Relaxed structures from a DFT study of CH2NH adsorbed on Co(0001)

They can include metastable forms and reference structures, such as a clean host or a free molecule. Learned potentials proposed many of the starting structures, and made any amorphous part.

A slab (CCo64H3N, net moment 103.3 μB), relaxed in rev-vdW-DF2 with the first 32 atoms held:
69
Lattice="9.913 0 0 -4.9565 8.5849 0 0 0 22.5" pbc="T T F"
Co 0 1.431 6
Co 2.478 1.431 6
Co 4.957 1.431 6
Co 7.435 1.431 6
Co -1.239 3.577 6
Co 1.239 3.577 6
Co 3.717 3.577 6
Co 6.196 3.577 6
Co -2.478 5.723 6
Co 0 5.723 6
Co 2.478 5.723 6
Co 4.957 5.723 6
Co -3.717 7.87 6
Co -1.239 7.87 6
Co 1.239 7.87 6
Co 3.717 7.87 6
Co 1.239 0.715 8.001
Co 3.717 0.715 8.001
Co 6.196 0.715 8.001
Co 8.674 0.715 8.001
Co 0 2.862 8.001
Co 2.478 2.862 8.001
Co 4.957 2.862 8.001
Co 7.435 2.862 8.001
Co -1.239 5.008 8.001
Co 1.239 5.008 8.001
Co 3.717 5.008 8.001
Co 6.196 5.008 8.001
Co -2.478 7.154 8.001
Co 0 7.154 8.001
Co 2.478 7.154 8.001
Co 4.957 7.154 8.001
Co 0.007 1.425 10.033
Co 2.484 1.425 10.03
Co 4.964 1.44 10.05
Co 7.441 1.425 10.033
Co -1.235 3.572 10.038
Co 1.248 3.572 10.034
Co 3.735 3.563 10.044
Co -2.48 5.713 10.043
Co 0.003 5.719 10.037
Co 2.48 5.718 10.033
Co 4.973 5.713 10.041
Co -3.711 7.864 10.034
Co -1.233 7.866 10.031
Co 1.241 7.866 10.038
Co 3.722 7.86 10.027
Co 6.203 3.58 10.082
Co 3.679 5.018 11.943
Co 1.25 0.713 11.972
Co 3.717 0.717 11.97
Co 6.195 0.686 11.972
Co 8.698 0.689 11.964
Co 7.483 2.804 12.004
Co 0.02 2.852 11.972
Co 2.482 2.851 11.971
Co -1.228 5.007 11.969
Co 1.233 5 11.979
Co -2.476 7.155 11.973
Co -0.008 7.151 11.979
Co 2.478 7.152 11.974
Co 4.955 7.168 11.968
Co 4.978 2.858 12.103
Co 6.182 5.068 12.073
N 5.56 4.027 13.606
C 6.248 2.817 13.725
H 7.394 2.945 13.785
H 4.823 4.204 14.296
H 5.932 2.103 14.496

A slab (CCo64H3N, net moment 103.3 μB), relaxed in rev-vdW-DF2 with the first 32 atoms held:
69
Lattice="9.913 0 0 -4.9565 8.5849 0 0 0 22.5" pbc="T T F"
Co 0 1.431 6
Co 2.478 1.431 6
Co 4.957 1.431 6
Co 7.435 1.431 6
Co -1.239 3.577 6
Co 1.239 3.577 6
Co 3.717 3.577 6
Co 6.196 3.577 6
Co -2.478 5.723 6
Co 0 5.723 6
Co 2.478 5.723 6
Co 4.957 5.723 6
Co -3.717 7.87 6
Co -1.239 7.87 6
Co 1.239 7.87 6
Co 3.717 7.87 6
Co 1.239 0.715 8.001
Co 3.717 0.715 8.001
Co 6.196 0.715 8.001
Co 8.674 0.715 8.001
Co 0 2.862 8.001
Co 2.478 2.862 8.001
Co 4.957 2.862 8.001
Co 7.435 2.862 8.001
Co -1.239 5.008 8.001
Co 1.239 5.008 8.001
Co 3.717 5.008 8.001
Co 6.196 5.008 8.001
Co -2.478 7.154 8.001
Co 0 7.154 8.001
Co 2.478 7.154 8.001
Co 4.957 7.154 8.001
Co 0.006 1.437 10.043
Co 2.485 1.425 10.036
Co 4.965 1.426 10.036
Co 7.444 1.439 10.044
Co 1.238 3.567 10.043
Co 3.724 3.569 10.038
Co 6.21 3.57 10.045
Co -2.47 5.711 10.029
Co 0.003 5.711 10.028
Co 2.486 5.714 10.038
Co 4.961 5.714 10.04
Co -3.714 7.865 10.033
Co -1.232 7.864 10.035
Co 1.248 7.866 10.032
Co 3.723 7.856 10.032
Co -1.232 3.581 10.079
Co 8.68 0.656 11.948
Co 1.25 0.706 11.976
Co 3.724 0.716 11.977
Co 6.197 0.707 11.975
Co 2.474 2.854 11.979
Co 4.971 2.857 11.977
Co 1.25 5.011 11.963
Co 3.721 4.991 11.984
Co 6.193 5.014 11.967
Co 2.476 7.141 11.979
Co 4.967 7.141 11.98
Co -2.475 7.159 11.968
Co 0.007 7.158 11.967
Co 0.005 2.823 12.063
Co 7.439 2.825 12.062
Co -1.234 5.082 12.053
N -1.234 3.002 13.545
C -1.231 4.399 13.914
H -1.245 2.316 14.308
H -2.139 4.724 14.449
H -0.319 4.723 14.441

A slab (CCo64H3N, net moment 103.6 μB), relaxed in rev-vdW-DF2 with the first 32 atoms held:
69
Lattice="9.913 0 0 -4.9565 8.5849 0 0 0 22.5" pbc="T T F"
Co 0 1.431 6
Co 2.478 1.431 6
Co 4.957 1.431 6
Co 7.435 1.431 6
Co -1.239 3.577 6
Co 1.239 3.577 6
Co 3.717 3.577 6
Co 6.196 3.577 6
Co -2.478 5.723 6
Co 0 5.723 6
Co 2.478 5.723 6
Co 4.957 5.723 6
Co -3.717 7.87 6
Co -1.239 7.87 6
Co 1.239 7.87 6
Co 3.717 7.87 6
Co 1.239 0.715 8.001
Co 3.717 0.715 8.001
Co 6.196 0.715 8.001
Co 8.674 0.715 8.001
Co 0 2.862 8.001
Co 2.478 2.862 8.001
Co 4.957 2.862 8.001
Co 7.435 2.862 8.001
Co -1.239 5.008 8.001
Co 1.239 5.008 8.001
Co 3.717 5.008 8.001
Co 6.196 5.008 8.001
Co -2.478 7.154 8.001
Co 0 7.154 8.001
Co 2.478 7.154 8.001
Co 4.957 7.154 8.001
Co 4.966 1.429 10.034
Co 7.444 1.429 10.036
Co -1.233 3.569 10.037
Co 1.249 3.574 10.034
Co 3.726 3.57 10.039
Co 6.203 3.572 10.042
Co -2.472 5.716 10.035
Co 0.01 5.718 10.039
Co 2.487 5.718 10.039
Co 4.967 5.719 10.039
Co -1.226 7.862 10.028
Co 1.248 7.864 10.039
Co 3.725 7.862 10.033
Co 0.028 1.415 10.058
Co 2.469 1.414 10.058
Co -3.708 7.885 10.058
Co 3.747 0.709 11.959
Co 6.2 0.712 11.984
Co 8.655 0.713 11.96
Co -0.007 2.877 11.962
Co 2.492 2.868 11.972
Co 4.964 2.858 11.984
Co 7.439 2.859 11.986
Co -1.234 5.005 11.984
Co 1.245 5.007 11.981
Co 3.723 5.004 11.983
Co 6.202 5.003 11.984
Co -2.458 7.133 11.96
Co 0.007 7.15 11.984
Co 2.482 7.149 11.981
Co 4.958 7.139 11.971
Co 1.237 0.716 12.14
N 1.272 0.681 14.074
H 2.125 0.241 14.443
H -0.471 1.562 14.726
C 0.47 1.078 15.001
H 0.713 0.94 16.06

A slab (CCo64H3N, net moment 103.5 μB), relaxed in rev-vdW-DF2 with the first 32 atoms held:
69
Lattice="9.913 0 0 -4.9565 8.5849 0 0 0 22.5" pbc="T T F"
Co 0 1.431 6
Co 2.478 1.431 6
Co 4.957 1.431 6
Co 7.435 1.431 6
Co -1.239 3.577 6
Co 1.239 3.577 6
Co 3.717 3.577 6
Co 6.196 3.577 6
Co -2.478 5.723 6
Co 0 5.723 6
Co 2.478 5.723 6
Co 4.957 5.723 6
Co -3.717 7.87 6
Co -1.239 7.87 6
Co 1.239 7.87 6
Co 3.717 7.87 6
Co 1.239 0.715 8.001
Co 3.717 0.715 8.001
Co 6.196 0.715 8.001
Co 8.674 0.715 8.001
Co 0 2.862 8.001
Co 2.478 2.862 8.001
Co 4.957 2.862 8.001
Co 7.435 2.862 8.001
Co -1.239 5.008 8.001
Co 1.239 5.008 8.001
Co 3.717 5.008 8.001
Co 6.196 5.008 8.001
Co -2.478 7.154 8.001
Co 0 7.154 8.001
Co 2.478 7.154 8.001
Co 4.957 7.154 8.001
Co 0.005 1.431 10.03
Co 7.442 1.426 10.034
Co -1.231 3.578 10.034
Co 1.252 3.571 10.039
Co 6.2 3.573 10.031
Co -2.469 5.723 10.035
Co 0.004 5.721 10.034
Co 2.486 5.715 10.036
Co 4.963 5.714 10.032
Co -3.71 7.86 10.028
Co -1.23 7.884 10.049
Co 1.248 7.862 10.036
Co 3.725 7.862 10.034
Co 2.493 1.434 10.058
Co 4.959 1.424 10.053
Co 3.716 3.561 10.062
Co 1.213 0.684 11.945
Co 6.223 0.691 11.976
Co 8.676 0.705 11.973
Co -0.016 2.857 11.972
Co 5.019 2.869 12.004
Co 7.463 2.858 11.968
Co -1.232 5.01 11.978
Co 1.243 5.006 11.974
Co 3.719 5.012 11.969
Co 6.206 5.015 11.97
Co -2.475 7.149 11.971
Co 0.004 7.149 11.974
Co 2.485 7.146 11.976
Co 4.96 7.142 11.972
Co 3.737 0.717 12.103
Co 2.432 2.878 12.072
N 2.987 1.785 13.606
C 4.376 1.77 13.744
H 4.85 2.81 13.813
H 2.456 1.23 14.284
H 4.827 1.12 14.504
